Relaxed structures from a DFT study of interstitial Si in InAl7N8 (Cm)

They can include metastable forms and reference structures, such as a clean host or a free molecule. Learned potentials proposed many of the starting structures, and made any amorphous part.

A periodic cell (Al56In8N64Si), relaxed in r2SCAN:
129
Lattice="-10.1702 -6.3149 -0.003 10.1702 -6.3149 0.003 0.0301 -6.3149 10.9582" pbc="T T T"
N -3.055 -9.474 0.001
Al -0.05 -9.476 0.035
N 1.908 -9.475 0.023
N 2.13 -6.455 0.022
Al -5.069 -6.282 0.01
In 0.007 -6.287 0.036
Al 5.066 -6.316 0.021
N 6.986 -6.307 0.008
N -8.057 -6.175 0.014
In 0.017 -0.034 0.008
Si 1.47 -3.533 0.167
Al -2.57 -11.03 0.939
Al -2.579 -7.915 0.946
N -0.684 -10.951 1
Al 2.552 -10.984 0.962
N -0.686 -8.011 1.009
Al 2.551 -7.981 0.97
N 4.444 -7.793 1.019
Al 7.54 -7.823 0.997
Al -7.419 -7.622 0.989
N -5.722 -4.815 1.009
Al -2.658 -4.819 1.018
N -0.786 -1.644 1.045
N -5.576 -7.675 1.082
N 4.484 -4.889 1.055
N -0.838 -4.717 1.114
Al 2.655 -5.105 1.238
Al -0.02 -11.045 2.739
N -8.253 -7.927 2.705
Al -0.019 -1.615 2.73
Al -5.051 -11.072 2.781
N -3.155 -11.077 2.775
Al 5.037 -11.073 2.782
N 1.905 -11.039 2.764
Al -5.041 -7.866 2.803
N -3.146 -7.882 2.791
Al -0.032 -7.923 2.752
N 1.902 -7.935 2.777
Al 5.055 -7.884 2.779
N 6.956 -7.88 2.794
N -3.239 -4.765 2.812
Al -0.031 -4.749 2.784
N 1.891 -4.813 2.942
N -0.699 -9.491 3.525
N -5.823 -6.323 3.538
N 4.364 -6.318 3.529
N -0.715 -3.165 3.522
Al -2.477 -12.636 3.654
N -0.558 -12.647 3.658
Al 2.467 -12.636 3.664
Al -7.572 -9.495 3.651
N -5.649 -9.476 3.665
Al -2.579 -9.481 3.662
Al 2.578 -9.492 3.668
N 4.49 -9.474 3.675
Al 7.562 -9.48 3.663
Al 2.481 -6.378 3.747
Al -2.49 -6.323 3.669
N -0.585 -6.338 3.685
In -5.043 -12.615 5.468
N -2.938 -12.632 5.477
Al -0.014 -12.631 5.513
N 1.929 -12.63 5.507
In -10.149 -9.47 5.472
N -8.044 -9.459 5.48
Al -5.108 -9.474 5.518
N -3.153 -9.477 5.507
In 0.014 -9.467 5.484
N 2.128 -9.475 5.491
Al 5.076 -9.472 5.519
N 7.03 -9.471 5.513
In -5.069 -6.321 5.474
N -2.965 -6.308 5.487
Al -0.02 -6.316 5.519
N 1.923 -6.317 5.532
Al -2.501 -14.207 6.428
Al 2.543 -14.207 6.437
Al -2.519 -11.057 6.423
Al 2.559 -11.059 6.423
Al 7.662 -11.053 6.433
Al -7.632 -11.044 6.434
Al -2.543 -7.885 6.42
Al 2.564 -7.867 6.386
N -0.632 -14.093 6.497
N -0.641 -11.17 6.489
N -5.756 -10.941 6.478
N 4.434 -10.95 6.475
N -5.754 -8.006 6.482
N 4.445 -7.987 6.469
N -0.678 -7.773 6.465
N -0.636 -4.845 6.492
N 1.884 -7.82 8.121
Al -5.007 -14.193 8.191
N -3.115 -14.2 8.226
Al -0.001 -14.177 8.249
N 1.918 -14.175 8.246
Al 5.044 -14.206 8.222
N -8.255 -11.058 8.242
Al -5.124 -11.052 8.217
N -3.221 -11.063 8.207
Al 5.149 -11.062 8.194
N 7.043 -11.052 8.23
Al 10.169 -11.064 8.247
Al -0.009 -11.024 8.243
N -3.231 -7.874 8.211
Al -0.027 -7.875 8.2
N 1.934 -11.012 8.265
Al 2.701 -9.339 8.845
N 4.562 -9.474 8.859
N -0.67 -12.597 9.021
N -5.78 -9.471 8.997
Al -2.613 -9.465 8.997
N -0.761 -9.444 8.985
N -0.69 -6.322 9.008
Al -2.51 -15.786 9.144
N -0.574 -15.779 9.147
Al 2.486 -15.783 9.135
Al -7.58 -12.65 9.139
N -5.655 -12.642 9.135
Al -2.56 -12.615 9.122
N 4.514 -12.614 9.14
Al 7.594 -12.634 9.127
Al 2.602 -12.617 9.152
N 2.684 -8.823 10.587
In -5.024 -9.461 10.935
N -2.859 -9.478 10.941
Al -0.75 -9.502 10.917
In 4.942 -9.443 10.936
N -3.134 -12.634 10.952

A periodic cell (Al56In8N64Si, charge -2), relaxed in r2SCAN:
129
Lattice="-10.1702 -6.3149 -0.003 10.1702 -6.3149 0.003 0.0301 -6.3149 10.9582" pbc="T T T"
In -5.01 -9.347 0.013
Al 5.046 -6.315 0.012
In -5.009 -3.283 0.012
Al -5.675 -6.314 0.096
In -0.201 -6.314 0.087
Al -2.526 -11.114 0.931
Al 2.528 -7.892 0.91
Al 7.645 -7.829 0.935
Al 2.527 -4.738 0.91
N -0.633 -10.993 0.991
Al 2.418 -10.99 0.989
N -0.484 -8.196 1.019
Al -7.753 -7.955 0.986
N 4.428 -7.816 0.959
N 4.428 -4.814 0.959
N -0.485 -4.432 1.02
N -0.633 -1.634 0.992
Al -2.383 -8.119 1.098
N -5.958 -7.87 1.121
N -5.958 -4.759 1.121
Al -2.383 -4.51 1.098
N -2.229 -6.315 1.269
N -3.181 -11.099 2.737
Al 0.045 -7.944 2.743
Al 5.057 -7.881 2.714
N 6.99 -7.846 2.74
Al 0.045 -4.686 2.743
Al 5.057 -4.75 2.714
Al -0.045 -11.043 2.757
N 1.841 -11.029 2.8
Al 5.037 -11.033 2.768
N -3.271 -8.052 2.821
N -8.329 -7.915 2.798
Al -5.134 -7.912 2.766
N 1.945 -7.923 2.757
Al 10.125 -7.9 2.76
N 1.945 -4.708 2.757
N -3.271 -4.577 2.821
Al -2.488 -6.315 3.283
N -0.731 -9.486 3.522
N -5.812 -6.315 3.518
N 4.386 -6.316 3.496
N -0.73 -3.143 3.522
Al -2.51 -12.63 3.633
Al 2.474 -12.63 3.647
Al -7.579 -9.477 3.65
N -0.532 -6.315 3.59
Al 2.502 -6.316 3.626
N -0.6 -12.629 3.667
N -5.688 -9.506 3.68
Al -2.623 -9.525 3.677
Al 2.592 -9.468 3.653
N 4.483 -9.439 3.684
Al 7.548 -9.419 3.68
In -5.01 -6.314 5.441
N -2.915 -6.315 5.353
Al -0.04 -6.315 5.439
N -2.952 -12.63 5.452
Al 0.004 -12.63 5.502
N 1.95 -12.63 5.501
N -8.036 -9.468 5.479
Al -5.096 -9.484 5.504
N -3.151 -9.485 5.491
In 0.03 -9.475 5.458
N 2.134 -9.477 5.482
Al 5.074 -9.461 5.508
N 7.019 -9.46 5.494
N 1.937 -6.315 5.476
In 5.103 -6.315 5.457
In 0.031 -3.155 5.458
Al -2.507 -14.226 6.363
Al 2.588 -14.207 6.421
Al -7.607 -11.055 6.403
Al 2.588 -11.053 6.421
Al 7.638 -11.074 6.36
Al -2.508 -11.034 6.363
Al -2.532 -7.871 6.357
Al 2.563 -7.89 6.406
N -0.652 -7.774 6.441
N -0.652 -4.856 6.441
N -0.629 -14.092 6.474
N -0.629 -11.167 6.475
N -5.737 -10.945 6.479
N 4.459 -10.941 6.478
N -5.711 -8.003 6.475
N 4.433 -8 6.482
N -3.147 -14.257 8.103
N -3.146 -11.003 8.103
Al -5.062 -14.202 8.226
Al 0.062 -14.204 8.212
N 1.964 -14.207 8.221
N -8.279 -11.055 8.195
Al -5.061 -11.058 8.225
Al 0.061 -11.056 8.213
N 1.964 -11.053 8.222
Al 5.101 -11.026 8.23
N 7.016 -11.038 8.193
Al -5.069 -7.918 8.226
N -3.154 -7.907 8.19
Al -0.014 -7.881 8.174
N 1.891 -7.89 8.199
Al -0.014 -4.749 8.174
Al -2.443 -12.63 8.844
Al -7.625 -12.63 9.036
N -0.567 -12.63 8.953
N -5.741 -9.491 9.001
N 4.429 -9.454 9.004
N -0.694 -6.315 8.951
Al -2.477 -15.771 9.097
N -0.554 -15.798 9.087
Al 2.543 -15.803 9.105
N -5.767 -12.63 9.053
Al 2.584 -12.63 9.146
N 4.521 -12.63 9.121
Al 7.576 -12.63 9.087
Al -2.477 -9.489 9.097
N -0.554 -9.462 9.086
Al 2.543 -9.457 9.106
N -2.876 -15.896 10.939
Al 0.045 -15.86 10.919
N 1.955 -15.802 10.918
N -7.97 -12.63 10.936
Si -3.4 -12.628 10.883
N 7.039 -12.629 10.939
N 1.954 -9.458 10.919
N -2.875 -9.362 10.939
Al 0.044 -9.398 10.92
In 0.058 -6.313 10.887
N 2.073 -12.63 10.955

A periodic cell (Al56In8N64Si, charge -1, atomic moments summing to 0.4 μB), relaxed in r2SCAN:
129
Lattice="-10.1702 -6.3149 -0.003 10.1702 -6.3149 0.003 0.0301 -6.3149 10.9582" pbc="T T T"
N -2.916 -9.482 0.01
In -5.041 -9.36 0.018
In -0.182 -6.314 0.048
N 2.045 -6.315 0.001
Al 5.044 -6.314 0.024
N 7.01 -6.315 0.003
In -5.04 -3.269 0.017
N -2.916 -3.148 0.009
Al -5.811 -6.314 0.088
N -2.317 -6.315 0.842
Al -2.533 -11.078 0.929
Al 2.526 -7.886 0.926
Al 7.638 -7.867 0.932
Al 2.526 -4.744 0.926
N -0.641 -10.976 0.994
Al 2.415 -10.972 1.012
Al -7.755 -7.972 1.009
N 4.427 -7.81 0.974
N 4.427 -4.819 0.974
N -0.641 -1.653 0.994
N -0.468 -8.156 1.067
N -5.951 -7.872 1.137
N -5.952 -4.756 1.137
N -0.469 -4.473 1.068
Al -2.337 -8.079 1.16
Al -2.338 -4.551 1.16
N -3.178 -11.075 2.735
Al 5.063 -7.884 2.726
N 6.993 -7.87 2.738
Al 5.063 -4.746 2.726
Al 5.051 -11.054 2.778
Al -0.051 -11.036 2.765
N 1.838 -11.028 2.813
N -3.22 -7.96 2.837
N -8.332 -7.917 2.809
Al -5.119 -7.89 2.775
Al 0.065 -7.935 2.785
N 1.96 -7.917 2.779
Al 10.119 -7.909 2.768
N -3.221 -4.669 2.837
Al 0.065 -4.694 2.786
N 1.96 -4.713 2.78
N -0.728 -9.477 3.536
N -5.808 -6.315 3.537
N 4.401 -6.315 3.507
N -0.729 -3.152 3.537
Al -2.51 -12.63 3.62
Al -2.496 -6.315 3.55
N -0.553 -6.315 3.633
Al 2.522 -6.315 3.649
N -0.6 -12.629 3.66
Al 2.472 -12.63 3.659
Al -7.565 -9.47 3.661
N -5.665 -9.489 3.681
Al -2.617 -9.501 3.678
Al 2.605 -9.475 3.664
N 4.506 -9.456 3.684
Al 7.553 -9.445 3.682
N -2.949 -12.631 5.44
N -2.941 -6.316 5.438
Al 0 -12.63 5.498
N 1.948 -12.63 5.51
In -10.134 -9.476 5.468
N -8.033 -9.468 5.485
Al -5.098 -9.477 5.512
N -3.156 -9.462 5.48
In 0.037 -9.47 5.47
N 2.138 -9.478 5.488
Al 5.072 -9.468 5.515
N 7.015 -9.484 5.484
In -5.048 -6.315 5.475
Al -0.025 -6.315 5.486
N 1.937 -6.315 5.494
In 5.107 -6.315 5.472
Al -2.506 -14.243 6.329
Al -2.506 -11.018 6.329
Al 2.58 -14.208 6.432
Al -7.608 -11.051 6.415
Al 2.58 -11.052 6.432
Al 7.633 -11.059 6.408
Al -2.537 -7.887 6.405
Al 2.562 -7.895 6.418
N -0.632 -14.096 6.468
N -0.632 -11.164 6.468
N -5.741 -10.938 6.472
N 4.454 -10.937 6.497
N -5.717 -8.007 6.494
N 4.429 -8.007 6.476
N -0.66 -7.78 6.464
N -0.661 -4.851 6.465
N -3.156 -14.293 8.061
N -3.156 -10.968 8.06
Al 0.048 -14.201 8.21
N 1.951 -14.203 8.231
Al -5.077 -11.055 8.218
Al 0.047 -11.058 8.21
N 1.95 -11.057 8.231
Al 10.147 -11.055 8.203
N -8.296 -11.045 8.204
Al 5.093 -11.026 8.247
N 7.012 -11.036 8.233
Al -5.078 -7.919 8.244
N -3.159 -7.909 8.229
Al -0.023 -7.891 8.2
N 1.875 -7.9 8.207
Al 5.093 -7.89 8.221
Al -2.474 -12.63 8.711
N -0.612 -12.63 8.934
Al -7.658 -12.63 9.02
N -5.812 -12.63 9.01
N -5.754 -9.492 9.009
N 4.417 -9.454 9.012
N -0.688 -6.316 8.976
Al -2.481 -15.759 9.102
N -0.563 -15.784 9.113
Al 2.529 -15.799 9.116
Al 2.584 -12.63 9.149
N 4.518 -12.63 9.137
Al 7.581 -12.63 9.114
Al -2.481 -9.501 9.102
N -0.563 -9.476 9.113
Al 2.529 -9.462 9.116
Si -3.561 -12.628 10.657
Al 0.041 -15.832 10.947
N 1.95 -15.792 10.937
N -7.95 -12.63 10.95
N 1.95 -9.468 10.938
Al 0.04 -9.427 10.948
In 0.059 -6.314 10.915

A periodic cell (Al56In8N64Si, charge +1, atomic moments summing to 0.6 μB), relaxed in r2SCAN:
129
Lattice="-10.1702 -6.3149 -0.003 10.1702 -6.3149 0.003 0.0301 -6.3149 10.9582" pbc="T T T"
N -2.917 -9.46 0.001
Al -0.03 -9.45 0.025
N 1.917 -9.486 0.021
N -8.093 -6.341 0.005
Al -5.112 -6.329 0.012
N -3.168 -6.328 0.004
Al 5.045 -6.311 0.016
N 7.017 -6.293 0.016
N -3.018 -3.16 0.029
N 1.989 -3.154 0.047
In -0.033 -0.053 0.024
Al 2.51 -11.066 0.94
Al -7.548 -7.883 0.935
Al 2.535 -7.909 0.939
Al 2.621 -4.776 0.921
Al -2.527 -11.032 0.965
N -0.637 -10.95 1.022
Al -2.503 -7.88 0.951
N -0.61 -7.925 0.988
N -5.691 -7.783 1.007
N 4.41 -7.78 0.995
Al 7.457 -7.849 0.987
N -5.788 -4.877 0.988
Al -2.712 -4.789 0.986
N 4.487 -4.845 1.012
N -0.687 -1.796 1.164
N -0.808 -4.525 1.292
Si -1.28 -3.128 2.235
Al 0.017 -7.914 2.747
N -8.094 -7.841 2.743
Al 4.959 -7.775 2.744
Al -5.205 -4.835 2.739
N 2.053 -4.79 2.731
Al 0.272 -14.035 2.844
Al -5.073 -11.052 2.766
N -3.153 -11.032 2.769
Al 0.014 -11 2.767
N 1.938 -11.026 2.776
Al -5.071 -7.883 2.762
N -3.148 -7.885 2.759
N 1.943 -7.921 2.772
N 6.8 -7.681 2.781
N -3.358 -4.892 2.781
Al 0.24 -4.897 2.851
N -0.684 -9.455 3.526
N -0.09 -3.14 3.468
Al 6.974 -9.442 3.567
N -5.79 -6.352 3.57
N 4.365 -6.262 3.577
Al -2.506 -12.582 3.669
N -0.549 -12.595 3.687
Al 2.546 -12.598 3.698
Al -7.561 -9.477 3.65
N -5.636 -9.468 3.668
Al -2.577 -9.458 3.662
Al 2.61 -9.47 3.663
N 4.586 -9.464 3.659
Al -2.504 -6.334 3.665
N -0.549 -6.341 3.706
Al 2.532 -6.343 3.692
In 0.034 -15.796 5.532
In -5.035 -12.626 5.499
N -2.93 -12.61 5.499
N 1.942 -12.632 5.518
N -8.019 -9.481 5.487
Al -5.081 -9.474 5.516
N -3.124 -9.47 5.513
In 0.038 -9.474 5.488
N 2.159 -9.475 5.487
N 6.988 -9.467 5.483
In -5.035 -6.319 5.5
N -2.932 -6.326 5.496
N 1.939 -6.318 5.52
Al -0.004 -12.612 5.554
Al 5.031 -9.471 5.571
Al -0.004 -6.335 5.555
Al -2.53 -14.205 6.418
Al 2.58 -14.221 6.434
Al -7.591 -11.051 6.437
Al 7.639 -11.049 6.42
Al -2.513 -7.901 6.45
N -0.655 -14.103 6.476
N -0.627 -11.148 6.525
Al 2.56 -11.057 6.451
Al -2.507 -11.039 6.458
N 4.435 -10.951 6.506
N -5.718 -10.939 6.497
N -5.717 -8.01 6.493
N 4.428 -7.992 6.508
Al 2.556 -7.892 6.451
N -0.636 -7.794 6.515
N -0.655 -4.857 6.501
N -3.175 -14.238 8.225
Al 0.005 -14.207 8.225
N 1.919 -14.198 8.23
N -8.254 -11.081 8.239
Al -5.084 -11.033 8.236
Al 5.103 -11.036 8.24
N 7.016 -11.03 8.233
Al -5.076 -7.918 8.231
Al 5.089 -7.913 8.242
Al 0.005 -4.766 8.25
Al 0.01 -11.082 8.289
N 1.931 -11.071 8.25
N -3.172 -11.029 8.256
N -3.166 -7.914 8.251
Al 0.006 -7.885 8.251
N 1.919 -7.892 8.255
N -0.732 -12.675 8.955
N -5.795 -9.474 8.991
N 4.41 -9.477 9.009
N -0.697 -6.33 9.029
Al -2.467 -15.785 9.118
N -0.551 -15.798 9.134
Al 2.488 -15.792 9.122
Al -7.578 -12.638 9.129
N -5.656 -12.633 9.14
Al -2.591 -12.642 9.109
Al 2.625 -12.644 9.117
N 4.545 -12.633 9.128
Al 7.58 -12.629 9.123
Al -2.501 -9.47 9.149
Al 2.531 -9.484 9.132
N -0.589 -9.453 9.153
In -4.999 -15.786 10.948
In 5.06 -15.801 10.95
N 2.224 -12.668 10.945
In 0.083 -12.507 10.895
Al 0.111 -9.653 10.911

A periodic cell (Al56In8N64Si, charge +3, atomic moments summing to 0.6 μB), relaxed in r2SCAN:
129
Lattice="-10.1702 -6.3149 -0.003 10.1702 -6.3149 0.003 0.0301 -6.3149 10.9582" pbc="T T T"
N -2.938 -9.472 0.006
Al -0.023 -9.472 0.031
N 1.928 -9.472 0.028
N -3.173 -6.358 0
N -8.079 -6.338 0.014
Al -5.131 -6.345 0.006
N 2.091 -6.293 0.017
Al 5.04 -6.285 0.009
N 6.998 -6.272 0.003
N 1.96 -3.158 0.03
Al 2.531 -11.058 0.948
Al 2.531 -7.887 0.948
Al 7.426 -7.823 0.907
Al -2.745 -4.807 0.904
Al -2.528 -11.03 0.967
N -0.641 -10.953 1.032
N -0.641 -7.991 1.033
Al -7.567 -7.887 0.95
Al -2.528 -7.915 0.967
N -5.712 -7.792 1.016
N 4.417 -7.759 0.991
N -5.754 -4.871 0.987
N 4.458 -4.838 1.019
Al 2.604 -4.743 0.953
N -0.7 -4.536 1.105
N -0.7 -1.78 1.106
Si -1.325 -3.158 2.004
Al 5.006 -7.795 2.73
Al -5.165 -4.835 2.727
Al -5.068 -11.053 2.764
N -3.154 -11.062 2.767
Al 0.025 -11.007 2.773
N 1.953 -11.027 2.776
N -8.16 -7.884 2.762
Al -5.068 -7.891 2.764
N -3.154 -7.882 2.766
Al 0.025 -7.939 2.773
N 1.953 -7.918 2.776
N 6.928 -7.812 2.765
N -3.242 -4.818 2.761
N 2.01 -4.746 2.765
Al 0.196 -14.07 2.851
Al 0.195 -4.875 2.85
N -0.447 -3.158 3.442
N -0.687 -9.473 3.537
N -5.777 -6.345 3.55
N 4.393 -6.285 3.552
Al -2.483 -12.599 3.672
N -0.548 -12.603 3.683
Al 2.539 -12.61 3.691
Al -7.526 -9.472 3.672
N -5.627 -9.472 3.672
Al -2.579 -9.472 3.667
Al 2.63 -9.472 3.664
N 4.66 -9.472 3.67
Al 6.896 -9.473 3.694
Al -2.483 -6.345 3.672
N -0.548 -6.342 3.683
Al 2.539 -6.335 3.69
In 0.004 -15.787 5.518
In -5.047 -12.619 5.5
N -2.941 -12.625 5.487
Al 0.001 -12.615 5.546
N 1.942 -12.631 5.513
N -8.059 -9.472 5.474
Al -5.076 -9.472 5.524
N -3.129 -9.472 5.51
In 0.052 -9.473 5.486
N 2.179 -9.472 5.484
N 6.972 -9.472 5.544
In -5.047 -6.325 5.5
N -2.941 -6.319 5.487
Al 0.001 -6.329 5.546
N 1.942 -6.313 5.512
Al 5.009 -9.472 5.625
Al -2.535 -14.198 6.438
Al 2.564 -14.214 6.439
Al 7.635 -11.06 6.441
Al -7.607 -11.045 6.436
Al -2.518 -11.044 6.437
Al -2.518 -7.9 6.437
N -0.658 -14.091 6.491
N -0.639 -11.153 6.5
Al 2.555 -11.062 6.451
N 4.424 -10.966 6.521
N -5.733 -10.932 6.491
N -5.733 -8.012 6.491
N 4.423 -7.977 6.521
Al 2.555 -7.881 6.451
N -0.639 -7.792 6.5
N -0.658 -4.853 6.491
N -3.165 -14.228 8.238
Al 0.002 -14.191 8.241
N 1.909 -14.185 8.243
Al 5.08 -14.226 8.232
N -8.262 -11.074 8.24
Al 0.01 -11.071 8.228
Al 10.172 -11.068 8.244
Al -5.09 -11.032 8.229
N -3.17 -11.035 8.243
N 7.006 -11.032 8.242
N -3.17 -7.909 8.243
Al 0.01 -7.874 8.228
Al 5.092 -7.903 8.25
N 1.914 -11.062 8.254
Al 5.093 -11.041 8.25
N 1.915 -7.883 8.254
N -0.702 -12.615 9.017
N -5.8 -9.472 8.981
N 4.409 -9.472 9.008
N -0.701 -6.329 9.018
Al -2.476 -15.787 9.127
N -0.557 -15.787 9.146
Al 2.482 -15.787 9.119
Al -7.575 -12.631 9.124
N -5.657 -12.628 9.143
Al -2.594 -12.637 9.106
Al 2.596 -12.628 9.127
N 4.513 -12.631 9.146
Al 7.577 -12.623 9.11
Al -2.501 -9.473 9.11
N -0.569 -9.472 9.143
Al 2.538 -9.472 9.111
In -5.013 -15.787 10.947
In 5.04 -15.787 10.929
Al 0.127 -9.473 10.863
In 0.021 -12.635 10.953
In 10.191 -12.626 10.956
N -2.987 -9.473 10.954

A periodic cell (Al28In4N32Si, charge +2), relaxed in r2SCAN:
65
Lattice="-5.0701 6.3149 5.4776 5.0701 6.3149 -5.4776 -5.1002 6.3149 -5.4806" pbc="T T T"
Al 0.161 11.183 -8.112
N -0.519 9.471 -7.51
Al -2.961 9.471 -7.358
Al -2.603 15.786 -7.363
Al -2.545 12.669 -7.294
N -0.604 12.656 -7.286
Al -4.951 15.785 -5.61
N 1.891 6.31 -5.452
N -3.196 9.472 -5.475
In -0.004 9.469 -5.462
N 2.106 9.471 -5.47
N -2.992 12.654 -5.46
N -3.089 15.787 -5.473
Al -0.057 6.32 -5.44
Al -5.151 9.471 -5.418
Al -0.057 12.624 -5.44
N -0.692 7.788 -4.49
Al -2.569 7.893 -4.547
Al 2.524 7.886 -4.527
N -5.77 7.976 -4.473
N -5.77 10.967 -4.473
Al -2.569 11.05 -4.548
N -0.692 11.155 -4.491
Al -2.512 14.195 -4.524
N -5.679 14.405 -4.404
N -5.679 17.168 -4.403
Si -6.372 15.787 -3.579
Al -0.02 7.882 -2.752
Al -0.02 11.06 -2.752
N -3.08 4.749 -2.696
Al -0.114 4.805 -2.689
Al -5.102 7.924 -2.739
N -3.201 7.912 -2.746
N 1.885 7.891 -2.728
Al -5.101 11.018 -2.739
N -3.2 11.031 -2.747
N -3.08 14.195 -2.697
N 1.763 4.872 -2.648
Al -4.908 14.075 -2.633
N -5.814 9.471 -2.008
N -0.744 6.382 -1.927
Al -2.528 9.471 -1.872
N -0.744 12.56 -1.927
Al -2.475 3.157 -1.8
N -0.562 3.157 -1.801
Al -2.594 6.378 -1.807
N -0.588 9.472 -1.845
Al -7.615 12.587 -1.816
N -5.673 12.601 -1.809
Al -2.594 12.565 -1.807
N -3.057 9.471 -0.082
N -3.178 6.317 0.027
In 0.005 6.321 -0.007
In -5.168 9.47 -0.048
N -8.063 12.604 0.018
In 0.004 12.623 -0.006
Al -2.545 4.74 0.951
N -5.717 7.775 1.017
Al -2.796 7.898 0.979
Al -2.797 11.045 0.979
Al -7.582 11.063 0.954
N -5.716 11.168 1.015
N -3.185 4.737 2.749
Al -5.183 7.823 2.789
N -3.307 7.755 2.829

A periodic cell (Al28In4N32Si, charge +2), relaxed in r2SCAN:
65
Lattice="-5.0701 6.3149 5.4776 5.0701 6.3149 -5.4776 -5.1002 6.3149 -5.4806" pbc="T T T"
Al 0.003 11.092 -8.238
N -0.544 9.478 -7.502
Al -2.351 9.645 -7.455
Al 2.419 9.494 -7.432
Al -2.512 12.637 -7.292
N -0.598 12.606 -7.27
Al -2.614 15.766 -7.294
Si -3.73 8.104 -6.24
N -3.009 6.507 -5.536
N -2.728 9.349 -5.537
N 2.193 9.433 -5.506
In 0.019 9.46 -5.495
In -5.086 12.539 -5.484
N -2.977 12.575 -5.471
Al -0.041 12.617 -5.432
Al -5.134 15.749 -5.44
N -3.183 15.803 -5.45
Al -2.555 14.181 -4.557
Al 2.377 7.806 -4.455
N -5.798 10.862 -4.493
Al -2.49 11.021 -4.532
N -0.617 11.133 -4.467
N -5.774 14.261 -4.484
N -5.789 17.198 -4.457
N -0.474 7.738 -4.427
Al -2.288 7.849 -4.314
N -5.957 7.889 -4.339
N -3.21 4.799 -2.774
Al -0.076 4.775 -2.755
Al -5.09 10.952 -2.777
N -3.192 10.971 -2.763
Al -5.071 14.178 -2.777
N -3.196 14.183 -2.766
N 1.885 4.775 -2.74
Al -5.127 7.888 -2.706
N -3.182 7.904 -2.691
Al -0.028 11.041 -2.713
Al 0.015 7.863 -2.633
N 1.873 7.866 -2.634
N -0.786 3.227 -1.969
N -0.777 12.582 -1.994
N -0.742 6.314 -1.943
N -5.806 9.452 -1.95
Al -7.483 12.519 -1.886
N -5.626 12.589 -1.855
Al -2.654 12.584 -1.883
Al -2.613 6.313 -1.788
Al -2.513 9.465 -1.798
N -0.6 9.461 -1.8
Al -0.702 3.002 -0.057
N -2.999 9.445 0.03
In -5.11 9.468 0.005
Al -5.061 12.591 -0.007
N -3.159 12.573 -0.017
In -0.226 12.589 0.008
N -3.171 6.309 0.062
Al -2.535 7.879 0.928
Al -2.569 11.025 0.93
Al -7.643 11.068 0.929
Al -2.573 4.738 0.965
N -5.747 7.766 1.004
N -5.784 11.194 0.963
N -3.179 4.734 2.775
Al -5.267 7.894 2.776
N -3.148 7.926 2.932

A periodic cell (Al28In4N32Si, charge +2), relaxed in r2SCAN:
65
Lattice="-5.0701 6.3149 5.4776 5.0701 6.3149 -5.4776 -5.1002 6.3149 -5.4806" pbc="T T T"
In -0.054 12.657 -10.875
Al -0.101 10.965 -8.346
N -0.628 12.655 -7.719
N -0.756 9.515 -7.383
Al -2.499 12.648 -7.404
Al -2.634 9.486 -7.281
Al -2.631 15.809 -7.275
In -5.067 12.65 -5.456
N -3.015 6.33 -5.431
Al -0.06 6.329 -5.394
N 1.881 6.336 -5.383
N -3.222 9.449 -5.44
In -0.068 9.579 -5.405
N 2.045 9.557 -5.411
N -2.749 12.633 -5.391
N -3.211 15.839 -5.42
Si -0.958 12.591 -4.875
N -5.813 17.213 -4.559
Al -2.556 7.9 -4.524
Al 2.495 7.941 -4.515
N -5.813 8.088 -4.541
N -0.683 7.823 -4.441
Al -2.8 10.903 -4.351
N -5.661 10.971 -4.401
N -5.668 14.324 -4.397
Al -2.751 14.369 -4.365
N -0.96 11.033 -4.138
Al -5.137 8.016 -2.849
Al 0.043 4.728 -2.733
N 1.919 4.741 -2.7
N -3.186 7.908 -2.684
Al 0.047 7.935 -2.734
N 1.919 7.927 -2.695
N -3.22 4.8 -2.637
N -3.282 11.039 -2.556
Al -5.157 11.064 -2.6
Al -5.149 14.23 -2.606
N -3.264 14.268 -2.575
Al -0.036 11.051 -2.547
N -0.482 6.332 -1.981
Al -2.288 6.367 -1.963
N -5.828 9.465 -1.904
N -0.741 12.645 -1.877
N -0.611 3.226 -1.771
N -0.602 9.426 -1.753
Al -7.631 12.649 -1.782
Al -2.531 3.206 -1.748
Al -2.526 9.472 -1.749
N -5.729 12.65 -1.746
Al -2.641 12.651 -1.734
Al -4.43 6.218 -0.913
N -2.79 6.342 -0.09
Al -0.043 3.198 0.027
Al -0.036 9.458 0.035
In -5.128 9.392 0.062
N -3.021 9.434 0.065
Al -2.463 4.763 0.995
Al -2.472 7.908 0.991
Al -2.577 11.044 0.956
Al -7.632 11.086 0.968
N -5.759 11.145 1.039
N -5.972 7.868 1.278
N -3.192 4.779 2.78
N -3.191 7.886 2.779
Al -5.104 7.914 2.908
